Relaxed structures: P21/m HfSe3(001) on P-1 HfZrO4(001) [baddeleyite (001)]

4 cells of HfSe3(001) on 3 of HfZrO4(001), with [010] along [110]; the film is strained by +1.7% and −2.1% in the plane and +0.9% along its normal. The learned potential PET-MAD placed the film on the substrate, for up to three pairs of terminations. DFT then relaxed up to 6 Å on each side of the interface, with the rest of the substrate held and the rest of the film rigid, and the same atoms of each slab alone.

The interface (48 Hf, 96 O, 72 Se and 24 Zr atoms), relaxed in r2SCAN+rVV10:
240
Lattice="5.1307 5.1936 0 -10.224 5.1936 0 0 0 61.44" pbc="T T F"
O -2.308 3.72 6.78
O 2.811 3.72 6.78
O -2.295 8.914 6.78
O -0.012 1.075 7.123
O -5.118 6.268 7.123
O 0 6.268 7.123
Zr -8.667 5.01 7.677
Zr -3.549 5.01 7.677
Zr 1.569 5.01 7.677
Hf -1.179 2.48 7.958
Hf -6.285 7.673 7.958
Hf -1.166 7.673 7.958
O -4.761 3.677 8.439
O 0.357 3.677 8.439
O -4.749 8.871 8.439
O -7.862 6.55 8.846
O -2.744 6.55 8.846
O 2.374 6.55 8.846
O -7.486 3.999 9.351
O -2.368 3.999 9.351
O 2.75 3.999 9.351
O -0.429 1.725 9.887
O -5.535 6.919 9.887
O -0.416 6.919 9.887
Hf -3.852 2.856 10.262
Hf 1.266 2.856 10.262
Hf -3.84 8.049 10.262
Zr -6.717 5.453 10.643
Zr -1.599 5.453 10.643
Zr 3.519 5.453 10.643
O -5.051 4.308 11.007
O 0.067 4.308 11.007
O -5.039 9.502 11.007
O -8.306 6.553 11.603
O -3.188 6.553 11.603
O 1.931 6.553 11.603
O -2.725 3.861 11.913
O 2.393 3.861 11.913
O -2.712 9.055 11.913
O -0.902 0.894 12.599
O -6.008 6.088 12.599
O -0.889 6.088 12.599
Zr -9.398 4.999 12.874
Zr -4.28 4.999 12.874
Zr 0.838 4.999 12.874
Hf -2.07 2.41 13.302
Hf -7.176 7.604 13.302
Hf -2.058 7.604 13.302
O -5.461 3.48 13.579
O -0.343 3.48 13.579
O -5.449 8.674 13.579
O -8.741 6.489 14.282
O -3.622 6.489 14.282
O 1.496 6.489 14.282
O -3.139 3.943 14.498
O 1.979 3.943 14.498
O -3.127 9.136 14.498
O -1.313 1.758 15.202
O -6.419 6.952 15.202
O -1.3 6.952 15.202
Hf -4.704 2.828 15.479
Hf 0.415 2.828 15.479
Hf -4.691 8.021 15.479
Zr -7.6 5.433 15.907
Zr -2.482 5.433 15.907
Zr 2.637 5.433 15.907
O -5.872 4.344 16.182
O -0.754 4.344 16.182
O -5.86 9.538 16.182
O 1.045 1.368 16.894
O -4.061 6.561 16.894
O 1.057 6.561 16.894
O -3.563 3.859 17.11
O 1.555 3.859 17.11
O -3.55 9.053 17.11
O -6.87 6.077 17.823
O -1.752 6.077 17.823
O 3.367 6.077 17.823
Zr -5.142 4.988 18.098
Zr -0.024 4.988 18.098
Zr -5.13 10.182 18.098
Hf -2.933 2.399 18.526
Hf 2.185 2.399 18.526
Hf -2.92 7.593 18.526
O -6.324 3.469 18.803
O -1.205 3.469 18.803
O -6.311 8.663 18.803
O 0.621 1.284 19.506
O -4.485 6.478 19.506
O 0.633 6.478 19.506
O -4.002 3.932 19.722
O 1.117 3.932 19.722
O -3.989 9.125 19.722
O -2.175 1.747 20.426
O -7.281 6.941 20.426
O -2.163 6.941 20.426
Hf -0.448 2.817 20.703
Hf -5.554 8.01 20.703
Hf -0.435 8.01 20.703
Zr -8.462 5.421 21.131
Zr -3.344 5.422 21.131
Zr 1.774 5.422 21.131
O -6.735 4.333 21.406
O -1.617 4.333 21.406
O 3.502 4.333 21.406
O 0.203 1.363 22.093
O -4.904 6.558 22.097
O 0.216 6.559 22.089
O -4.434 3.868 22.395
O 0.687 3.863 22.392
O -4.419 9.057 22.4
O -7.698 6.1 23.009
O -2.581 6.105 23.005
O 2.537 6.102 23.005
Zr -0.904 4.97 23.346
Zr -6.023 4.97 23.36
Zr 4.215 4.968 23.356
Hf -3.788 2.374 23.733
Hf 1.33 2.365 23.742
Hf -3.777 7.559 23.748
O -2.085 3.489 24.077
O 3.034 3.486 24.091
O -2.066 8.674 24.092
O -0.14 6.421 24.641
O -0.154 1.223 24.651
O -5.264 6.42 24.663
O -4.873 3.882 25.15
O 0.241 3.878 25.122
O -4.863 9.075 25.148
O -2.889 1.567 25.559
O -2.88 6.749 25.579
O -8.003 6.756 25.583
Hf -1.352 2.77 26.003
Hf -6.458 7.96 26.024
Hf -1.339 7.958 26.02
Zr 1.026 5.423 26.302
Zr -9.216 5.418 26.359
Zr -4.104 5.427 26.365
O -7.599 4.186 26.836
O -2.474 4.187 26.844
O 2.621 4.191 26.838
O -0.238 1.57 27.193
O -0.197 6.728 27.184
O -5.331 6.764 27.21
Se -5.29 4.322 29.317
Se -4.981 9.247 29.314
Se -7.561 6.59 29.429
Se -2.771 6.915 29.41
Se -3.668 2.649 29.615
Se 1.014 3.066 29.581
Se -1.128 5.246 29.618
Se 3.545 5.642 29.637
Hf 0.583 0.909 31.133
Hf 3.166 3.474 31.138
Hf -3.268 4.827 31.138
Hf -0.706 7.418 31.13
Se -1.335 2.863 32.093
Se -7.73 4.161 32.054
Se 1.228 5.457 32.091
Se -5.164 6.757 32.056
Se 1.863 2.207 33.116
Se -4.546 3.521 33.112
Se 4.439 4.792 33.114
Se -1.972 6.119 33.117
Hf -2.619 1.562 34.055
Hf -0.054 4.159 34.055
Hf -6.449 5.458 34.055
Hf -3.884 8.054 34.055
Se -0.468 2.075 35.697
Se -2.203 3.654 35.701
Se 2.097 4.672 35.697
Se -8.597 4.953 35.701
Se -4.298 5.97 35.697
Se 0.363 6.251 35.701
Se -6.032 7.55 35.701
Se -1.732 8.567 35.697
Se -2.449 1.303 38.988
Se 1.849 2.316 38.978
Se -4.545 3.615 38.978
Se 0.116 3.899 38.988
Se 4.415 4.913 38.978
Se -6.279 5.198 38.988
Se -1.98 6.212 38.978
Se -3.713 7.795 38.988
Hf -0.301 1.808 40.627
Hf 2.264 4.405 40.627
Hf -4.13 5.703 40.627
Hf -1.565 8.3 40.627
Se -2.213 3.755 41.574
Se -8.608 5.053 41.574
Se 0.352 6.351 41.574
Se -6.043 7.65 41.574
Se 0.985 3.104 42.604
Se -5.41 4.402 42.604
Se 3.55 5.701 42.604
Se -2.845 6.999 42.604
Hf -3.496 2.454 43.552
Hf -0.931 5.051 43.552
Hf -7.325 6.349 43.552
Hf -4.76 8.946 43.552
Se -1.345 2.967 45.194
Se -7.74 4.265 45.194
Se -3.079 4.546 45.198
Se 1.22 5.564 45.194
Se -9.474 5.845 45.198
Se -5.174 6.862 45.194
Se -0.514 7.143 45.198
Se -6.909 8.441 45.198
Se -3.326 2.194 48.485
Se 0.973 3.208 48.475
Se -5.422 4.507 48.475
Se -0.761 4.791 48.485
Se 3.538 5.805 48.475
Se -7.155 6.09 48.485
Se -2.857 7.103 48.475
Se -4.59 8.686 48.485
Hf -1.178 2.7 50.124
Hf -7.573 3.998 50.124
Hf 1.388 5.297 50.124
Hf -5.007 6.595 50.124
Se 0.739 0.751 51.076
Se 3.305 3.348 51.076
Se -3.09 4.646 51.076
Se -0.525 7.243 51.076
Se -2.459 1.401 52.1
Se 0.106 3.997 52.1
Se -6.288 5.296 52.1
Se -3.723 7.893 52.1
Hf 2.017 2.053 53.059
Hf -4.378 3.351 53.059
Hf 4.582 4.65 53.059
Hf -1.812 5.948 53.059
Se -0.105 1.582 54.692
Se -2.248 3.827 54.689
Se 2.461 4.179 54.692
Se -8.643 5.125 54.689
Se -3.934 5.477 54.692
Se 0.318 6.423 54.689
Se -6.077 7.722 54.689
Se -1.369 8.074 54.692

The strained slab of P21/m HfSe3(001) alone (24 Hf and 72 Se atoms), relaxed in r2SCAN+rVV10:
96
Lattice="5.1307 5.1936 0 -10.224 5.1936 0 0 0 38.4" pbc="T T F"
Se -3.696 2.675 6.604
Se 1.021 3.034 6.603
Se -5.373 4.333 6.603
Se -1.13 5.271 6.604
Se 3.587 5.631 6.603
Se -7.524 6.57 6.604
Se -2.808 6.93 6.603
Se -4.959 9.167 6.604
Hf 0.578 0.907 8.239
Hf 3.143 3.504 8.239
Hf -3.252 4.802 8.239
Hf -0.686 7.399 8.239
Se -1.337 2.854 9.186
Se -7.731 4.152 9.186
Se 1.228 5.451 9.186
Se -5.166 6.749 9.186
Se 1.861 2.205 10.221
Se -4.534 3.503 10.221
Se 4.426 4.802 10.221
Se -1.968 6.1 10.221
Hf -2.619 1.554 11.165
Hf -0.054 4.151 11.165
Hf -6.449 5.449 11.165
Hf -3.883 8.046 11.165
Se -0.468 2.067 12.807
Se -2.203 3.646 12.811
Se 2.097 4.664 12.807
Se -8.597 4.944 12.811
Se -4.298 5.962 12.807
Se 0.363 6.243 12.811
Se -6.032 7.541 12.811
Se -1.732 8.559 12.807
Se -2.449 1.294 16.098
Se 1.849 2.308 16.088
Se -4.545 3.607 16.088
Se 0.116 3.891 16.098
Se 4.415 4.905 16.088
Se -6.279 5.189 16.098
Se -1.98 6.203 16.088
Se -3.713 7.786 16.098
Hf -0.301 1.8 17.738
Hf 2.264 4.397 17.738
Hf -4.13 5.695 17.738
Hf -1.565 8.292 17.738
Se -2.213 3.746 18.684
Se -8.608 5.045 18.684
Se 0.352 6.343 18.684
Se -6.043 7.642 18.684
Se 0.985 3.096 19.714
Se -5.41 4.394 19.714
Se 3.55 5.693 19.714
Se -2.845 6.991 19.714
Hf -3.496 2.446 20.662
Hf -0.931 5.043 20.662
Hf -7.325 6.341 20.662
Hf -4.76 8.938 20.662
Se -1.345 2.959 22.304
Se -7.74 4.257 22.304
Se -3.079 4.538 22.308
Se 1.22 5.555 22.304
Se -9.474 5.836 22.308
Se -5.174 6.854 22.304
Se -0.514 7.135 22.308
Se -6.909 8.433 22.308
Se -3.326 2.186 25.595
Se 0.973 3.2 25.585
Se -5.422 4.498 25.585
Se -0.761 4.783 25.595
Se 3.538 5.797 25.585
Se -7.155 6.081 25.595
Se -2.857 7.095 25.585
Se -4.59 8.678 25.595
Hf -1.178 2.692 27.235
Hf -7.572 3.99 27.235
Hf 1.388 5.288 27.235
Hf -5.007 6.587 27.235
Se -3.09 4.638 28.186
Se -9.485 5.936 28.186
Se -0.525 7.235 28.186
Se -6.919 8.533 28.186
Se -2.459 1.392 29.211
Se 0.106 3.989 29.211
Se -6.288 5.287 29.211
Se -3.723 7.884 29.211
Hf 2.017 2.045 30.17
Hf -4.378 3.343 30.17
Hf 4.582 4.641 30.17
Hf -1.812 5.94 30.17
Se -0.105 1.573 31.802
Se -2.248 3.818 31.799
Se 2.461 4.17 31.802
Se -8.643 5.117 31.799
Se -3.934 5.469 31.802
Se 0.318 6.415 31.799
Se -6.077 7.713 31.799
Se -1.369 8.065 31.802

The interface (48 Hf, 96 O, 72 Se and 24 Zr atoms), relaxed in r2SCAN+rVV10:
240
Lattice="5.1307 5.1936 0 -10.224 5.1936 0 0 0 61.44" pbc="T T F"
O -6.997 4.133 6.745
O -1.879 4.133 6.745
O 3.239 4.133 6.745
O 0.469 1.612 7.065
O -4.637 6.806 7.065
O 0.481 6.806 7.065
Hf -3.113 2.866 7.669
Hf 2.005 2.866 7.669
Hf -3.101 8.06 7.669
Zr -5.845 5.413 7.873
Zr -0.727 5.413 7.873
Zr 4.391 5.413 7.873
O -4.349 4.178 8.409
O 0.769 4.178 8.409
O -4.337 9.371 8.409
O -2.315 1.336 8.805
O -7.42 6.529 8.805
O -2.302 6.529 8.805
O -7.08 3.843 9.327
O -1.962 3.843 9.327
O 3.156 3.843 9.327
O -0.008 0.973 9.844
O -5.114 6.166 9.844
O 0.005 6.166 9.844
Zr -8.561 5.004 10.238
Zr -3.443 5.004 10.238
Zr 1.675 5.004 10.238
Hf -1.187 2.415 10.621
Hf -6.293 7.608 10.621
Hf -1.174 7.608 10.621
O -4.642 3.546 10.985
O 0.477 3.546 10.985
O -4.629 8.74 10.985
O -7.869 6.522 11.571
O -2.75 6.522 11.571
O 2.368 6.522 11.571
O -7.42 3.974 11.888
O -2.302 3.974 11.888
O 2.816 3.974 11.888
O -0.45 1.769 12.559
O -5.556 6.963 12.559
O -0.438 6.963 12.559
Hf -3.841 2.839 12.836
Hf 1.277 2.839 12.836
Hf -3.829 8.033 12.836
Zr -6.737 5.444 13.264
Zr -1.619 5.444 13.264
Zr 3.499 5.444 13.264
O -5.01 4.355 13.539
O 0.108 4.355 13.539
O -4.997 9.549 13.539
O -8.317 6.572 14.252
O -3.199 6.573 14.252
O 1.92 6.573 14.252
O -2.7 3.871 14.468
O 2.418 3.871 14.468
O -2.688 9.064 14.468
O -0.902 0.894 15.18
O -6.008 6.088 15.18
O -0.889 6.088 15.18
Zr -9.398 4.999 15.455
Zr -4.28 4.999 15.455
Zr 0.838 4.999 15.455
Hf -2.07 2.41 15.883
Hf -7.176 7.604 15.883
Hf -2.058 7.604 15.883
O -5.461 3.48 16.16
O -0.343 3.48 16.16
O -5.449 8.674 16.16
O -8.741 6.489 16.864
O -3.622 6.489 16.864
O 1.496 6.489 16.864
O -3.139 3.943 17.079
O 1.979 3.943 17.079
O -3.127 9.136 17.079
O -1.313 1.758 17.783
O -6.419 6.952 17.783
O -1.3 6.952 17.783
Hf -4.704 2.828 18.06
Hf 0.415 2.828 18.06
Hf -4.691 8.021 18.06
Zr -7.6 5.433 18.488
Zr -2.482 5.433 18.488
Zr 2.637 5.433 18.488
O -5.872 4.344 18.763
O -0.754 4.344 18.763
O -5.86 9.538 18.763
O 1.045 1.368 19.476
O -4.061 6.561 19.476
O 1.057 6.561 19.476
O -3.563 3.859 19.692
O 1.555 3.859 19.692
O -3.55 9.053 19.692
O -6.87 6.077 20.404
O -1.752 6.077 20.404
O 3.367 6.077 20.404
Zr -5.142 4.988 20.679
Zr -0.024 4.988 20.679
Zr -5.13 10.182 20.679
Hf -2.933 2.399 21.107
Hf 2.185 2.399 21.107
Hf -2.92 7.593 21.107
O -6.324 3.469 21.384
O -1.205 3.469 21.384
O -6.311 8.663 21.384
O 0.636 1.27 22.065
O -4.465 6.461 22.059
O 0.654 6.461 22.061
O -4.007 3.914 22.363
O 1.11 3.914 22.369
O -3.997 9.109 22.362
O -2.146 1.707 22.978
O -7.251 6.9 22.966
O -2.131 6.9 22.969
Hf -0.471 2.821 23.317
Hf -5.577 8.015 23.312
Hf -0.457 8.015 23.31
Zr -8.455 5.433 23.705
Zr -3.331 5.43 23.701
Zr 1.791 5.424 23.709
O -6.753 4.297 24.049
O -1.629 4.299 24.057
O 3.482 4.29 24.066
O 0.279 1.398 24.633
O -4.819 6.588 24.615
O 0.304 6.588 24.62
O -4.445 3.89 25.114
O 0.676 3.892 25.137
O -4.434 9.082 25.107
O -7.566 6.244 25.533
O -2.453 6.236 25.545
O 2.666 6.217 25.571
Zr -6.049 5.008 26.014
Zr -0.927 5.011 26.022
Zr 4.198 4.988 26.04
Hf 1.43 2.346 26.302
Hf -3.69 2.353 26.281
Hf -3.681 7.55 26.283
O -2.1 3.591 26.814
O 3.039 3.56 26.834
O -2.099 8.795 26.806
O 0.244 1.002 27.188
O -4.924 6.261 27.158
O 0.171 6.289 27.172
Se 0.841 3.164 29.441
Se -7.199 6.058 29.514
Se -2.94 7 29.542
Se -4.621 8.663 29.459
Se -3.352 2.187 29.557
Se -5.525 4.396 29.571
Se 3.425 5.691 29.578
Se -0.851 4.791 29.666
Hf -5.09 6.541 31.148
Hf -1.234 2.623 31.18
Hf -7.652 3.95 31.159
Hf 1.311 5.243 31.182
Se 0.667 0.695 32.106
Se 3.226 3.289 32.105
Se -3.171 4.589 32.118
Se -0.602 7.191 32.12
Se -6.365 5.244 33.142
Se -3.805 7.837 33.133
Se -2.538 1.347 33.159
Se 0.04 3.929 33.159
Hf 1.944 1.993 34.091
Hf -4.45 3.291 34.091
Hf 4.51 4.589 34.091
Hf -1.885 5.888 34.091
Se -0.204 1.488 35.737
Se -2.3 3.804 35.733
Se 2.361 4.084 35.737
Se -8.694 5.102 35.733
Se -4.034 5.383 35.737
Se 0.266 6.4 35.733
Se -6.129 7.699 35.733
Se -1.468 7.98 35.737
Se -2.547 1.448 39.014
Se -4.28 3.031 39.024
Se 0.018 4.045 39.014
Se -6.377 5.343 39.014
Se -1.715 5.628 39.024
Se -8.11 6.926 39.024
Se -3.811 7.94 39.014
Se -5.544 9.523 39.024
Hf -2.132 3.537 40.663
Hf -8.527 4.835 40.663
Hf 0.433 6.133 40.663
Hf -5.962 7.432 40.663
Se -0.215 1.588 41.61
Se 2.35 4.185 41.61
Se -4.044 5.483 41.61
Se -1.479 8.08 41.61
Se -3.412 2.236 42.64
Se -0.846 4.833 42.64
Se -7.241 6.131 42.64
Se -4.676 8.728 42.64
Hf 1.067 2.884 43.588
Hf -5.327 4.183 43.588
Hf 3.633 5.481 43.588
Hf -2.762 6.779 43.588
Se 0.653 0.8 45.23
Se -1.081 2.379 45.234
Se 3.218 3.397 45.23
Se -3.176 4.695 45.23
Se 1.484 4.976 45.234
Se -4.91 6.275 45.234
Se -0.611 7.292 45.23
Se -2.345 8.871 45.234
Se -3.424 2.34 48.511
Se 1.238 2.624 48.521
Se -5.157 3.923 48.521
Se -0.859 4.937 48.511
Se 3.803 5.221 48.521
Se -7.253 6.235 48.511
Se -2.592 6.52 48.521
Se -4.688 8.832 48.511
Hf -3.009 4.428 50.16
Hf -9.404 5.727 50.16
Hf -0.444 7.025 50.16
Hf -6.838 8.323 50.16
Se -1.092 2.479 51.112
Se 1.474 5.076 51.112
Se -4.921 6.375 51.112
Se -2.356 8.971 51.112
Se -4.29 3.129 52.136
Se -1.725 5.726 52.136
Se -8.12 7.024 52.136
Se -5.554 9.621 52.136
Hf 0.186 3.782 53.096
Hf -6.209 5.08 53.096
Hf 2.751 6.378 53.096
Hf -3.644 7.677 53.096
Se -0.25 1.66 54.725
Se -1.936 3.31 54.728
Se 2.316 4.257 54.725
Se -8.331 4.609 54.728
Se -4.079 5.555 54.725
Se 0.629 5.907 54.728
Se -5.765 7.205 54.728
Se -1.514 8.152 54.725
